Relaxed structures from a DFT study of an O vacancy near the interface of Al2O3 on GaN(0001)

They can include metastable forms and reference structures, such as a clean host or a free molecule. Learned potentials proposed many of the starting structures, and made any amorphous part.

A reaction's end (Al52Ga75H5N75O78, charge +1), relaxed in r2SCAN:
285
Lattice="11.4785 0 0 -0.4415 11.47 0 -0.3313 -0.3754 23.6772" pbc="T T T"
N 7.86 5.502 0.037
N 0.796 10.096 0.041
N 8.745 2.459 0.117
N 2.532 4.022 0.069
N 10.956 4.793 0.107
N 6.538 0.177 0.233
N 0.337 1.696 0.194
N 4.744 6.272 0.17
N 6.958 8.558 0.151
N 3.896 9.367 0.182
N 1.68 7.072 0.26
N 10.042 7.839 0.31
N 9.154 10.894 0.296
Ga 5.158 1.491 0.671
Ga 2.157 2.211 0.699
Ga 7.359 3.743 0.678
Ga 2.544 10.637 0.747
Ga 10.479 3.021 0.77
Ga 4.312 4.477 0.757
Ga 1.221 5.251 0.8
Ga 9.578 6.004 0.805
Ga 6.554 6.753 0.776
Ga 3.476 7.578 0.828
Ga 0.341 8.366 0.846
Ga 5.661 9.832 0.824
Ga 10.968 11.346 0.806
Ga 8.298 0.737 0.86
Ga 8.678 9.088 0.897
N 5.182 1.45 2.663
N 2.11 2.213 2.672
N 10.502 2.982 2.724
N 7.393 3.736 2.679
N 4.305 4.497 2.718
N 1.225 5.271 2.746
N 6.527 6.791 2.737
N 2.539 10.629 2.711
N 10.953 11.382 2.747
N 8.286 0.698 2.786
N 9.61 6.019 2.758
N 3.434 7.568 2.764
N 0.351 8.336 2.781
N 8.718 9.094 2.818
N 5.644 9.858 2.763
Ga 3.427 0.945 3.341
Ga 5.637 3.223 3.336
Ga 6.503 0.189 3.367
Ga 0.352 1.707 3.361
Ga 8.727 2.494 3.372
Ga 2.546 3.986 3.366
Ga 10.941 4.757 3.395
Ga 7.839 5.505 3.369
Ga 4.761 6.279 3.367
Ga 1.67 7.049 3.403
Ga 10.055 7.806 3.4
Ga 6.951 8.572 3.412
Ga 3.866 9.363 3.377
Ga 0.794 10.118 3.409
Ga 9.178 10.888 3.401
N 6.513 0.181 5.32
N 3.415 0.94 5.304
N 0.342 1.7 5.324
N 8.739 2.478 5.331
N 5.637 3.231 5.301
N 2.536 3.992 5.33
N 7.845 5.521 5.326
N 4.755 6.292 5.326
N 3.861 9.357 5.332
N 9.183 10.879 5.35
N 10.94 4.756 5.354
N 1.66 7.046 5.356
N 10.057 7.807 5.356
N 6.961 8.585 5.358
N 0.78 10.107 5.354
Ga 8.289 0.685 5.949
Ga 5.179 1.45 5.939
Ga 4.309 4.504 5.941
Ga 11.387 -0.08 5.99
Ga 2.099 2.209 5.975
Ga 10.507 2.972 5.987
Ga 7.401 3.741 5.955
Ga 1.22 5.266 6.002
Ga 9.606 6.024 5.984
Ga 6.524 6.795 5.966
Ga 3.428 7.568 5.963
Ga 0.339 8.323 5.997
Ga 8.739 9.091 5.981
Ga 5.63 9.867 5.962
Ga 2.54 10.631 5.976
N -0.08 -0.092 7.949
N 8.298 0.673 7.899
N 5.167 1.448 7.886
N 2.091 2.211 7.941
N 7.404 3.74 7.909
N 4.305 4.515 7.897
N 9.599 6.017 7.947
N 6.529 6.809 7.921
N 3.421 7.573 7.921
N 8.752 9.088 7.939
N 5.627 9.871 7.916
N 2.526 10.628 7.931
N 10.518 2.965 7.957
N 1.212 5.27 7.983
N 0.337 8.313 7.959
Ga 6.519 0.203 8.514
Ga 8.732 2.453 8.531
Ga 5.628 3.225 8.498
Ga 4.757 6.303 8.517
Ga 6.97 8.607 8.534
Ga 3.854 9.363 8.546
Ga 3.413 0.936 8.569
Ga 0.345 1.672 8.621
Ga 2.557 3.987 8.561
Ga 10.91 4.758 8.611
Ga 7.83 5.522 8.575
Ga 1.672 7.064 8.596
Ga 10.054 7.789 8.599
Ga 0.779 10.088 8.613
Ga 9.188 10.881 8.57
N 6.51 0.248 10.449
N 5.622 3.224 10.435
N 3.388 0.935 10.528
N 8.733 2.454 10.467
N 2.586 3.991 10.54
N 4.762 6.321 10.464
N 6.973 8.65 10.489
N 3.844 9.38 10.5
N 9.21 10.885 10.519
N 0.343 1.64 10.623
N 10.893 4.76 10.615
N 7.787 5.522 10.551
N 1.696 7.057 10.593
N 10.049 7.755 10.563
N 0.783 10.03 10.584
Ga 5.627 9.951 11.021
Ga 5.161 1.471 11.11
Ga 10.463 2.923 11.119
Ga 7.379 3.696 11.065
Ga 4.381 4.532 11.052
Ga 1.242 5.259 11.085
Ga 6.497 6.865 11.113
Ga 3.479 7.604 11.133
Ga 8.761 9.12 11.103
Ga 8.28 0.671 11.167
Ga 2.11 2.217 11.201
Ga 2.517 10.625 11.198
Ga 9.51 6.021 11.29
Ga 0.32 8.253 11.254
Ga -0.527 11.287 11.289
H 8.316 0.598 12.699
O 5.337 10.17 12.837
O 7.3 3.242 12.87
O 4.926 4.663 12.897
O 1.209 5.176 12.95
O 6.473 7.362 12.938
O 4.906 1.639 12.961
O 3.923 7.547 12.974
O 8.999 8.995 12.95
O 1.818 2.519 13.053
O 10.377 2.966 13.051
O 8.936 6.133 13.14
O -0.298 10.766 13.105
O 2.522 10.9 13.066
O 0.157 7.912 13.178
Al 0.457 3.66 13.72
Al 8.107 7.674 13.695
Al 5.613 3.128 13.752
Al 4.366 6.052 13.818
Al 5.278 8.638 13.759
Al 4.16 11.215 13.847
Al 8.726 2.858 13.87
Al 0.598 6.443 14.053
Al 10.535 9.263 14.053
Al 1.129 11.183 14.287
H 2.924 5.755 14.546
Al 2.724 2.452 14.593
O 10.996 5.083 14.63
O 8.646 1.309 14.768
Al 9.285 5.691 14.928
O 6.892 8.631 14.901
O 4.252 9.547 14.934
O 4.126 3.47 14.976
O 5.557 0.493 15.119
O 9.611 7.605 15.074
O 3.049 0.791 15.187
O 0.435 0.851 15.188
O 8.855 3.998 15.164
O 0.72 9.683 15.208
O 6.607 2.95 15.269
O 9.45 10.264 15.264
Al 10.16 0.536 15.377
O 1.263 3.291 15.36
O 4.88 6.719 15.385
Al 7.047 1.181 15.669
O 7.528 5.97 15.758
O 1.157 6.393 15.804
Al 7.952 9.66 15.971
Al 2.963 6.532 16.113
Al 6.489 7.352 16.218
Al 7.42 4.206 16.308
Al 0.117 4.978 16.36
Al 4.51 0.884 16.55
Al 4.102 9.257 16.63
O 7.261 11.104 16.617
Al 0.602 2.02 16.68
Al 4.361 3.935 16.7
O 2.66 8.201 16.738
O 10.305 1.544 16.821
Al 1.068 9.121 16.823
O 10.043 5.82 16.883
Al 9.643 7.561 16.979
O 8.009 8.278 17.083
O 6.169 1.473 17.289
O 3.805 2.381 17.324
O 3.217 5.218 17.294
O 5.918 4.499 17.386
O 5.356 8.181 17.385
O -0.59 8.757 17.398
O 0.134 3.652 17.525
O 3.971 10.799 17.491
O 8.545 3.876 17.75
Al 7.14 0.369 18.142
O 1.492 1.381 18.091
Al 9.514 2.469 18.062
O 1.572 9.849 18.43
Al 9.11 5.354 18.696
O 8.5 1.191 18.797
O 9.673 7.169 18.946
Al 3.376 2.357 19.049
Al 10.304 9.316 19.035
Al 5.055 7.71 19.08
Al 1.551 -0.016 19.173
Al 5.9 4.658 19.216
O -0.619 11.024 19.224
O 2.176 3.701 19.339
Al 2.9 5.365 19.276
O 4.624 6.026 19.341
O 1.591 6.652 19.287
O 8.705 10.099 19.316
O 5.911 10.772 19.288
Al 0.341 3.492 19.379
O 3.716 8.818 19.433
Al 4.091 10.656 19.393
O 10.589 2.21 19.472
O 10.692 4.941 19.525
O 3.391 0.613 19.605
Al 1.909 8.449 19.622
Al 9.896 0.506 19.683
O 4.863 3.266 19.695
O 7.554 5.205 19.699
Al -0.238 6.672 19.827
O 6.501 8.078 19.94
Al 7.144 9.659 19.861
O 0.082 8.506 20.051
O 1.566 -0.29 21.112
O 0.554 3.624 21.3
O 3.02 5.198 21.262
O 3.951 10.62 21.33
O 9.352 0.627 21.41
O 6.743 2.076 21.357
O 2.011 8.621 21.449
O 3.4 2.306 21.521
O 5.799 4.801 21.512
Al 5.261 2.947 21.575
O 8.962 3.853 21.582
Al 7.609 5.138 21.648
O 10.79 6.346 21.57
O 7.268 9.749 21.628
Al 3.144 0.467 21.677
O 8.029 6.927 21.728
O 4.821 7.649 21.728
O 10.038 9.27 21.761
Al 0.463 9.592 21.774
Al 8.359 2.133 21.91
Al 2.246 3.682 21.853
Al 10.613 4.525 21.887
Al 6.631 8.069 21.895
Al 4.459 5.908 21.988
Al 3.637 8.995 22.005
Al 9.628 7.539 22.168
Al 8.775 10.481 22.159
H -0.018 1.3 22.849
H 6.246 -0.224 22.889
H 1.345 6.727 22.917
N 3.087 0.524 23.644
N 5.261 2.875 23.646

A reaction's end (Al52Ga75H5N75O78, charge +1), relaxed in r2SCAN:
285
Lattice="11.4785 0 0 -0.4415 11.47 0 -0.3313 -0.3754 23.6772" pbc="T T T"
N 7.868 5.5 0.044
N 0.798 10.09 0.039
N 8.751 2.457 0.123
N 2.536 4.013 0.07
N 10.961 4.787 0.117
N 6.543 0.176 0.234
N 0.342 1.691 0.196
N 4.748 6.269 0.172
N 6.963 8.556 0.152
N 3.901 9.366 0.187
N 1.685 7.067 0.26
N 10.047 7.834 0.312
N 9.156 10.89 0.296
Ga 5.164 1.487 0.674
Ga 2.162 2.204 0.701
Ga 7.366 3.741 0.682
Ga 2.546 10.635 0.745
Ga 10.484 3.014 0.777
Ga 4.315 4.475 0.758
Ga 1.228 5.246 0.801
Ga 9.584 6.001 0.81
Ga 6.559 6.751 0.776
Ga 3.481 7.576 0.828
Ga 0.346 8.362 0.845
Ga 5.668 9.831 0.825
Ga 10.97 11.341 0.803
Ga 8.303 0.734 0.862
Ga 8.683 9.085 0.897
N 5.188 1.451 2.664
N 2.117 2.213 2.674
N 10.509 2.981 2.729
N 7.4 3.736 2.681
N 4.31 4.498 2.719
N 1.232 5.271 2.747
N 6.534 6.794 2.736
N 2.544 10.632 2.71
N 10.959 11.382 2.746
N 8.292 0.699 2.787
N 9.619 6.019 2.762
N 3.44 7.57 2.764
N 0.359 8.338 2.78
N 8.726 9.097 2.819
N 5.651 9.862 2.763
Ga 3.435 0.946 3.344
Ga 5.644 3.223 3.336
Ga 6.51 0.192 3.369
Ga 0.359 1.706 3.364
Ga 8.733 2.493 3.375
Ga 2.552 3.986 3.366
Ga 10.949 4.757 3.396
Ga 7.846 5.507 3.366
Ga 4.767 6.281 3.363
Ga 1.677 7.05 3.402
Ga 10.062 7.808 3.397
Ga 6.958 8.576 3.41
Ga 3.872 9.367 3.374
Ga 0.801 10.121 3.407
Ga 9.184 10.891 3.403
N 6.52 0.191 5.32
N 3.426 0.946 5.307
N 0.351 1.703 5.327
N 8.746 2.48 5.334
N 5.644 3.235 5.299
N 2.542 3.995 5.331
N 7.854 5.527 5.322
N 4.763 6.3 5.32
N 3.869 9.366 5.328
N 10.949 4.758 5.356
N 1.669 7.05 5.356
N 10.067 7.814 5.351
N 6.97 8.597 5.355
N 0.789 10.114 5.353
N 9.191 10.888 5.353
Ga 5.188 1.457 5.948
Ga 4.318 4.511 5.931
Ga -0.082 -0.076 5.996
Ga 8.293 0.689 5.958
Ga 2.108 2.211 5.977
Ga 10.513 2.973 5.986
Ga 7.409 3.747 5.951
Ga 1.229 5.27 6.001
Ga 9.616 6.032 5.976
Ga 6.534 6.805 5.955
Ga 3.438 7.578 5.956
Ga 0.348 8.331 5.992
Ga 8.751 9.099 5.978
Ga 5.637 9.879 5.961
Ga 2.549 10.638 5.979
N 8.298 0.679 7.913
N 5.175 1.462 7.898
N 2.1 2.215 7.946
N 7.413 3.752 7.903
N 4.313 4.528 7.883
N 9.614 6.03 7.937
N 6.544 6.826 7.903
N 3.435 7.59 7.912
N 8.774 9.099 7.933
N 5.636 9.891 7.911
N 2.536 10.639 7.933
N -0.067 -0.085 7.957
N 10.523 2.967 7.96
N 1.221 5.276 7.993
N 0.351 8.327 7.952
Ga 6.516 0.214 8.545
Ga 8.731 2.462 8.531
Ga 5.635 3.245 8.499
Ga 2.579 3.988 8.549
Ga 4.774 6.317 8.498
Ga 6.985 8.629 8.515
Ga 3.87 9.38 8.549
Ga 3.425 0.942 8.583
Ga 0.355 1.677 8.628
Ga 10.905 4.759 8.592
Ga 7.842 5.538 8.558
Ga 1.688 7.085 8.575
Ga 10.073 7.801 8.598
Ga 0.796 10.095 8.623
Ga 9.198 10.892 8.576
N 5.623 3.269 10.427
N 4.788 6.343 10.431
N 6.491 0.264 10.492
N 3.393 0.944 10.543
N 8.727 2.47 10.469
N 2.595 4.001 10.539
N 7.814 5.545 10.522
N 7.002 8.684 10.45
N 3.861 9.398 10.497
N 9.222 10.906 10.528
N 0.349 1.647 10.634
N 10.889 4.758 10.623
N 1.712 7.063 10.579
N 10.082 7.764 10.562
N 0.809 10.028 10.597
Ga 1.224 5.266 10.935
Ga 7.381 3.733 11.046
Ga 10.456 2.915 11.124
Ga 4.394 4.579 11.071
Ga 6.525 6.893 11.074
Ga 3.509 7.615 11.114
Ga 8.784 9.131 11.093
Ga 5.647 9.942 11.056
Ga 8.277 0.684 11.168
Ga 5.152 1.528 11.154
Ga 2.119 2.223 11.207
Ga 2.543 10.634 11.222
Ga 9.518 6.04 11.289
Ga 0.347 8.252 11.288
Ga -0.508 11.281 11.299
H 8.307 0.648 12.701
O 6.611 7.42 12.839
O 4.797 1.901 12.928
O 7.262 3.381 12.867
O 4.694 4.768 12.949
O 1.332 5.083 12.94
O 3.915 7.555 12.92
O 9.111 8.996 12.927
O 5.383 10.031 12.881
H 2.261 4.804 13.031
O 1.799 2.525 13.069
O 10.327 2.938 13.055
O 8.987 6.137 13.134
O -0.231 10.731 13.099
O 2.572 10.881 13.116
O 0.251 7.846 13.218
Al 8.177 7.706 13.661
Al 5.557 3.278 13.751
Al 0.378 3.52 13.81
Al 5.355 8.423 13.816
Al 8.646 2.878 13.878
Al 4.199 10.905 13.92
Al 4.058 6.126 13.967
Al 10.593 9.24 14.075
Al 0.817 6.47 14.202
Al 1.132 11.197 14.317
Al 2.763 2.426 14.588
O -0.391 5.086 14.594
O 8.593 1.309 14.746
Al 9.319 5.702 14.898
O 7.019 8.644 14.864
O 5.459 0.502 15.044
O 4.1 3.51 15.032
O 4.292 9.44 14.977
O 0.371 0.881 15.117
O 5.17 6.898 15.078
O 9.669 7.602 15.082
O 6.625 2.974 15.225
O 8.923 3.993 15.172
O 0.729 9.696 15.242
Al 10.112 0.541 15.349
O 2.94 0.798 15.288
O 9.476 10.268 15.252
O 1.271 3.253 15.387
Al 6.973 1.17 15.609
O 7.591 5.953 15.775
Al 7.989 9.667 15.965
O 0.939 6.425 16.067
Al 2.7 6.493 16.205
Al 6.567 7.359 16.167
Al 7.438 4.208 16.305
Al -0.004 4.931 16.411
Al 4.44 0.863 16.539
O 7.219 11.093 16.564
Al 0.588 1.968 16.669
Al 4.325 3.939 16.75
Al 4.096 9.175 16.668
O 10.281 1.495 16.818
O 2.614 8.188 16.8
O 9.969 5.792 16.907
Al 1.045 9.144 16.87
Al 9.655 7.558 16.981
O 8.03 8.289 17.087
O 6.122 1.448 17.23
O 3.786 2.374 17.367
O 5.907 4.501 17.376
O 3.192 5.224 17.357
O 5.359 8.081 17.361
O 10.869 8.779 17.425
O 0.067 3.587 17.531
O 3.956 10.758 17.47
O 8.524 3.843 17.76
Al 7.114 0.36 18.093
O 1.44 1.329 18.081
Al 9.511 2.443 18.055
O 1.57 9.85 18.471
Al 9.104 5.341 18.688
O 8.473 1.167 18.774
O 9.684 7.167 18.959
Al 3.409 2.354 19.103
Al 5.067 7.674 19.07
Al 10.278 9.286 19.073
Al 1.524 -0.025 19.199
Al 5.912 4.653 19.208
Al 2.894 5.347 19.316
O 1.593 6.636 19.321
O 8.681 10.091 19.321
O 5.891 10.771 19.258
O -0.638 10.994 19.279
Al 0.323 3.454 19.39
O 2.166 3.671 19.358
O 4.629 6.001 19.377
O 3.725 8.79 19.41
Al 4.072 10.636 19.373
O 10.559 2.183 19.487
O 10.697 4.927 19.513
O 3.385 0.602 19.603
Al 1.915 8.432 19.634
Al 9.862 0.479 19.68
O 4.889 3.262 19.709
O 7.557 5.202 19.701
Al -0.234 6.654 19.837
O 6.497 8.079 19.94
Al 7.116 9.671 19.863
O 0.086 8.488 20.074
O 1.568 -0.292 21.128
O 0.543 3.602 21.31
O 3.02 5.179 21.276
O 3.953 10.604 21.319
O 9.334 0.616 21.412
O 6.745 2.063 21.371
O 3.406 2.297 21.507
O 5.808 4.793 21.535
O 2.021 8.618 21.454
Al 5.276 2.946 21.593
O 8.961 3.847 21.588
O 10.784 6.326 21.576
O 7.248 9.753 21.631
Al 3.152 0.454 21.676
Al 7.612 5.135 21.655
O 8.027 6.923 21.73
O 4.823 7.642 21.735
O 10.025 9.26 21.757
Al 0.463 9.583 21.77
Al 8.362 2.124 21.915
Al 2.24 3.664 21.855
Al 10.61 4.511 21.901
Al 6.63 8.066 21.894
Al 4.465 5.901 21.989
Al 3.645 8.989 22.012
Al 9.627 7.529 22.169
Al 8.764 10.473 22.158
H 6.253 -0.224 22.89
H -0.013 1.297 22.851
H 1.351 6.722 22.917
N 3.094 0.521 23.643
N 5.265 2.872 23.651

A reaction's end (Al52Ga75H5N75O78, charge +1), relaxed in HSE06:
285
Lattice="11.4785 0 0 -0.4415 11.47 0 -0.3313 -0.3754 23.6772" pbc="T T T"
N 7.861 5.503 0.043
N 0.796 10.098 0.047
N 8.746 2.459 0.125
N 2.533 4.021 0.069
N 10.959 4.793 0.109
N 6.538 0.178 0.239
N 0.338 1.696 0.201
N 4.744 6.275 0.172
N 6.958 8.56 0.154
N 3.895 9.368 0.181
N 1.68 7.073 0.265
N 10.043 7.84 0.309
N 9.155 10.895 0.295
Ga 5.159 1.491 0.674
Ga 2.158 2.212 0.701
Ga 7.36 3.745 0.68
Ga 2.545 10.638 0.747
Ga 10.48 3.022 0.775
Ga 4.311 4.48 0.757
Ga 1.223 5.251 0.801
Ga 9.58 6.005 0.804
Ga 6.555 6.755 0.776
Ga 3.476 7.58 0.829
Ga 0.341 8.366 0.848
Ga 5.66 9.832 0.825
Ga 10.968 11.347 0.809
Ga 8.299 0.736 0.862
Ga 8.68 9.089 0.895
N 5.182 1.451 2.666
N 2.111 2.215 2.675
N 10.502 2.984 2.728
N 7.393 3.737 2.681
N 4.305 4.499 2.719
N 1.226 5.271 2.747
N 6.527 6.792 2.737
N 2.539 10.631 2.712
N 8.286 0.699 2.788
N 9.611 6.02 2.758
N 3.435 7.57 2.766
N 0.351 8.338 2.782
N 8.718 9.095 2.817
N 5.643 9.859 2.764
N 10.953 11.383 2.75
Ga 3.428 0.946 3.343
Ga 5.637 3.225 3.336
Ga 6.503 0.19 3.367
Ga 0.352 1.708 3.362
Ga 8.727 2.494 3.372
Ga 2.546 3.987 3.367
Ga 10.941 4.759 3.395
Ga 7.839 5.507 3.367
Ga 4.761 6.28 3.367
Ga 1.67 7.05 3.403
Ga 10.054 7.807 3.399
Ga 6.951 8.573 3.411
Ga 3.865 9.364 3.378
Ga 0.795 10.119 3.409
Ga 9.178 10.888 3.402
N 6.513 0.182 5.32
N 3.416 0.941 5.306
N 0.343 1.701 5.325
N 8.739 2.479 5.331
N 5.636 3.232 5.301
N 2.536 3.993 5.331
N 7.845 5.523 5.325
N 4.755 6.294 5.327
N 3.861 9.358 5.333
N 10.94 4.758 5.354
N 1.661 7.047 5.356
N 10.057 7.808 5.355
N 6.961 8.586 5.357
N 0.78 10.108 5.355
N 9.183 10.88 5.351
Ga 8.289 0.686 5.948
Ga 5.18 1.451 5.938
Ga 4.309 4.505 5.94
Ga 11.387 -0.079 5.99
Ga 2.1 2.21 5.975
Ga 10.507 2.973 5.985
Ga 7.401 3.743 5.952
Ga 1.22 5.268 6.001
Ga 9.606 6.026 5.983
Ga 6.524 6.797 5.965
Ga 3.428 7.569 5.963
Ga 0.339 8.324 5.996
Ga 8.738 9.092 5.98
Ga 5.63 9.868 5.961
Ga 2.54 10.633 5.976
N -0.08 -0.09 7.949
N 8.298 0.675 7.899
N 5.167 1.449 7.886
N 2.091 2.213 7.941
N 7.403 3.743 7.907
N 4.304 4.516 7.897
N 9.599 6.019 7.945
N 6.529 6.81 7.92
N 3.421 7.574 7.922
N 8.751 9.089 7.938
N 5.627 9.872 7.916
N 2.526 10.63 7.931
N 10.518 2.967 7.955
N 1.212 5.271 7.981
N 0.337 8.314 7.958
Ga 6.518 0.203 8.513
Ga 8.731 2.457 8.525
Ga 5.628 3.226 8.496
Ga 4.758 6.304 8.516
Ga 6.97 8.608 8.533
Ga 3.854 9.365 8.545
Ga 3.413 0.937 8.569
Ga 0.344 1.674 8.619
Ga 2.557 3.989 8.56
Ga 10.91 4.759 8.608
Ga 7.83 5.524 8.573
Ga 1.672 7.065 8.594
Ga 10.054 7.791 8.596
Ga 0.779 10.089 8.612
Ga 9.188 10.882 8.567
N 6.509 0.247 10.448
N 5.62 3.225 10.432
N 3.386 0.939 10.528
N 8.733 2.46 10.46
N 2.585 3.994 10.54
N 7.787 5.523 10.549
N 4.764 6.321 10.464
N 6.973 8.651 10.488
N 3.843 9.381 10.498
N 9.21 10.885 10.517
N 0.341 1.643 10.621
N 10.892 4.762 10.611
N 1.697 7.058 10.591
N 10.049 7.757 10.56
N 0.784 10.03 10.583
Ga 5.626 9.951 11.021
Ga 5.161 1.473 11.108
Ga 10.461 2.927 11.117
Ga 7.377 3.697 11.063
Ga 4.381 4.532 11.052
Ga 1.24 5.26 11.083
Ga 6.499 6.868 11.112
Ga 3.482 7.604 11.129
Ga 8.761 9.12 11.1
Ga 8.282 0.677 11.154
Ga 2.107 2.222 11.199
Ga 2.518 10.629 11.199
Ga 9.508 6.023 11.286
Ga 0.319 8.253 11.251
Ga -0.526 11.288 11.284
H 8.33 0.623 12.694
O 5.333 10.162 12.837
O 7.296 3.242 12.867
O 4.921 4.658 12.9
O 1.195 5.177 12.948
O 6.479 7.361 12.937
O 9.003 8.993 12.947
O 4.909 1.639 12.956
O 10.372 2.97 13.047
O 3.932 7.543 12.968
O 1.817 2.525 13.053
O 8.941 6.138 13.139
O -0.291 10.766 13.101
O 2.523 10.902 13.069
O 0.155 7.911 13.178
Al 0.453 3.658 13.718
Al 8.113 7.674 13.696
Al 5.61 3.122 13.752
Al 4.379 6.056 13.816
Al 5.28 8.631 13.762
Al 4.161 11.204 13.848
Al 8.719 2.859 13.868
Al 10.538 9.267 14.046
Al 0.584 6.439 14.052
Al 1.126 11.182 14.291
H 2.935 5.748 14.542
Al 2.718 2.449 14.595
O 10.99 5.079 14.63
O 8.645 1.311 14.766
Al 9.279 5.693 14.933
O 6.897 8.629 14.897
O 4.258 9.544 14.936
O 4.123 3.459 14.984
O 5.548 0.494 15.116
O 9.603 7.603 15.076
O 0.43 0.849 15.187
O 3.04 0.793 15.193
O 8.844 4.002 15.157
O 0.715 9.685 15.211
O 6.606 2.946 15.267
O 9.453 10.265 15.255
Al 10.157 0.536 15.375
O 1.254 3.286 15.358
O 4.885 6.732 15.377
Al 7.043 1.177 15.663
O 7.525 5.97 15.77
O 1.161 6.377 15.794
Al 7.96 9.654 15.961
Al 2.964 6.528 16.109
Al 6.491 7.357 16.214
Al 7.418 4.205 16.308
Al 0.113 4.97 16.354
Al 4.509 0.881 16.55
Al 4.1 9.249 16.629
O 7.265 11.098 16.602
Al 0.6 2.016 16.68
Al 4.361 3.927 16.705
O 2.653 8.198 16.73
O 10.306 1.542 16.818
Al 1.062 9.118 16.822
O 10.045 5.816 16.874
Al 9.637 7.553 16.983
O 8.008 8.281 17.08
O 6.173 1.459 17.282
O 3.812 2.374 17.338
O 3.225 5.218 17.292
O 5.918 4.488 17.389
O 5.352 8.173 17.387
O 10.884 8.752 17.399
O 0.134 3.649 17.522
O 3.97 10.792 17.489
O 8.549 3.873 17.748
Al 7.147 0.355 18.128
O 1.483 1.381 18.094
Al 9.517 2.466 18.058
O 1.563 9.844 18.429
Al 9.11 5.343 18.701
O 8.504 1.181 18.785
O 9.671 7.15 18.936
Al 10.313 9.324 19.033
Al 3.386 2.359 19.063
Al 5.051 7.711 19.084
Al 1.552 -0.015 19.174
Al 5.901 4.657 19.218
O -0.619 11.028 19.233
O 2.18 3.7 19.341
Al 2.903 5.364 19.282
O 4.626 6.026 19.343
O 1.592 6.651 19.295
O 8.71 10.094 19.324
O 5.915 10.766 19.28
Al 0.343 3.487 19.375
O 3.71 8.817 19.433
Al 4.09 10.653 19.388
O 10.584 2.211 19.47
O 10.695 4.935 19.524
O 3.389 0.61 19.602
Al 1.902 8.447 19.625
Al 9.893 0.507 19.685
O 4.867 3.27 19.705
O 7.555 5.194 19.704
Al -0.243 6.666 19.823
O 6.494 8.084 19.947
Al 7.147 9.659 19.865
O 0.075 8.498 20.049
O 1.569 -0.292 21.112
O 0.556 3.626 21.299
O 3.026 5.193 21.265
O 3.949 10.618 21.325
O 9.347 0.628 21.41
O 6.747 2.091 21.37
O 2.005 8.625 21.448
O 3.401 2.302 21.517
O 5.801 4.805 21.52
Al 5.265 2.954 21.584
O 8.965 3.855 21.591
O 10.782 6.343 21.565
O 7.273 9.746 21.629
Al 3.145 0.464 21.677
Al 7.61 5.137 21.655
O 8.027 6.927 21.731
O 4.818 7.65 21.731
O 10.044 9.27 21.767
Al 0.464 9.597 21.78
Al 8.359 2.137 21.92
Al 2.249 3.68 21.851
Al 10.615 4.525 21.888
Al 6.63 8.069 21.898
Al 4.461 5.909 21.991
Al 3.633 8.995 22.002
Al 9.627 7.539 22.167
Al 8.779 10.48 22.157
H 6.247 -0.224 22.897
H -0.019 1.301 22.86
H 1.344 6.729 22.924
N 3.088 0.525 23.646
N 5.26 2.877 23.653
